Relaxed structures: Immm Nb3B4(101) on P6/mmm YGa2(11-20)

5 cells of Nb3B4(101) on 4 of YGa2(11-20), with [15-1] along [1-102]; the film is strained by +0.1% and −0.3% in the plane and +0.1% along its normal. The learned potential PET-MAD placed the film on the substrate, for up to three pairs of terminations. DFT then relaxed up to 6 Å on each side of the interface, with the rest of the substrate held and the rest of the film rigid, and the same atoms of each slab alone.

The strained slab of Immm Nb3B4(101) alone (80 B and 60 Nb atoms), relaxed in r2SCAN+rVV10:
140
Lattice="8.2213 7.2119 0 -8.2213 7.2119 0 0 0 25.6" pbc="T T F"
B -0.026 1.46 7.009
B -4.959 8.672 7.009
B -1.671 8.672 7.009
B 1.618 8.672 7.009
B 4.906 8.672 7.009
Nb -1.671 2.942 7.272
Nb 1.618 2.942 7.272
Nb -3.315 10.154 7.272
Nb -0.027 10.154 7.272
Nb 3.262 10.154 7.272
B -4.959 5.475 7.914
B -1.671 5.475 7.914
B 1.618 5.475 7.914
B 4.906 5.475 7.914
B -0.026 12.687 7.914
Nb -6.603 7.315 8.165
Nb -3.315 7.315 8.165
Nb -0.027 7.315 8.165
Nb 3.262 7.315 8.165
Nb 6.551 7.315 8.165
B -0.026 1.973 8.652
B -4.959 9.185 8.652
B -1.671 9.185 8.652
B 1.618 9.185 8.652
B 4.906 9.185 8.652
Nb -3.315 4.447 9.131
Nb -0.026 4.447 9.131
Nb 3.262 4.447 9.131
Nb -1.671 11.659 9.131
Nb 1.618 11.659 9.131
B -4.959 6.103 9.538
B -1.671 6.103 9.538
B 1.618 6.103 9.538
B 4.906 6.103 9.538
B -0.026 13.315 9.538
B -0.027 0.644 9.917
B -4.959 7.856 9.917
B -1.671 7.856 9.917
B 1.618 7.856 9.917
B 4.906 7.856 9.917
Nb -1.671 2.318 10.297
Nb 1.618 2.318 10.297
Nb -3.315 9.53 10.297
Nb -0.027 9.53 10.297
Nb 3.262 9.53 10.297
B -4.959 4.829 10.88
B -1.671 4.829 10.88
B 1.618 4.829 10.88
B 4.906 4.829 10.88
B -0.027 12.041 10.88
Nb -6.604 6.642 11.265
Nb -3.315 6.642 11.266
Nb -0.027 6.642 11.266
Nb 3.262 6.642 11.266
Nb 6.551 6.642 11.265
B -0.026 1.246 11.67
B -4.959 8.458 11.67
B -1.671 8.458 11.67
B 1.618 8.458 11.67
B 4.906 8.458 11.67
Nb -3.315 3.764 12.24
Nb -0.027 3.765 12.24
Nb 3.262 3.765 12.24
Nb -1.671 10.976 12.24
Nb 1.617 10.976 12.24
B -4.96 5.426 12.602
B -1.671 5.426 12.602
B 1.617 5.426 12.602
B 4.906 5.426 12.602
B -0.027 12.638 12.602
B -4.958 7.19 12.998
B -1.67 7.19 12.998
B 1.619 7.19 12.998
B 4.907 7.19 12.998
B 8.196 7.19 12.998
Nb -1.67 1.628 13.371
Nb 1.618 1.628 13.371
Nb -3.315 8.84 13.371
Nb -0.026 8.84 13.371
Nb 3.262 8.84 13.371
B -1.672 4.147 13.921
B 1.617 4.147 13.921
B -3.316 11.359 13.921
B -0.028 11.359 13.921
B 3.261 11.359 13.921
Nb -6.603 5.965 14.329
Nb -3.314 5.965 14.329
Nb -0.025 5.965 14.329
Nb 3.263 5.965 14.329
Nb 6.552 5.965 14.329
B -0.027 0.564 14.727
B -4.96 7.776 14.727
B -1.671 7.776 14.727
B 1.618 7.776 14.727
B 4.906 7.776 14.727
Nb -3.316 3.071 15.302
Nb -0.028 3.071 15.302
Nb 3.261 3.071 15.302
Nb -1.672 10.283 15.302
Nb 1.616 10.283 15.302
B -4.96 4.736 15.669
B -1.672 4.736 15.669
B 1.617 4.736 15.669
B 4.905 4.736 15.669
B -0.028 11.948 15.669
B -4.959 6.484 16.05
B -1.671 6.484 16.05
B 1.618 6.484 16.05
B 4.906 6.484 16.05
B -0.027 13.695 16.05
Nb -6.604 8.144 16.479
Nb -3.315 8.144 16.479
Nb -0.027 8.144 16.479
Nb 3.262 8.144 16.479
Nb 6.55 8.144 16.479
B -1.671 3.418 16.935
B 1.618 3.418 16.935
B -3.315 10.63 16.935
B -0.027 10.63 16.935
B 3.262 10.63 16.935
Nb -3.316 5.277 17.439
Nb -0.028 5.277 17.439
Nb 3.261 5.277 17.439
Nb -1.672 12.489 17.439
Nb 1.616 12.489 17.439
B -4.959 7.089 17.689
B -1.671 7.089 17.689
B 1.618 7.089 17.689
B 4.906 7.089 17.689
B -0.027 14.301 17.689
Nb -0.028 2.469 18.346
Nb -4.961 9.681 18.346
Nb -1.673 9.681 18.346
Nb 1.616 9.681 18.346
Nb 4.904 9.681 18.346
B -1.672 3.938 18.569
B 1.616 3.938 18.569
B -3.316 11.15 18.569
B -0.028 11.15 18.569
B 3.261 11.15 18.569
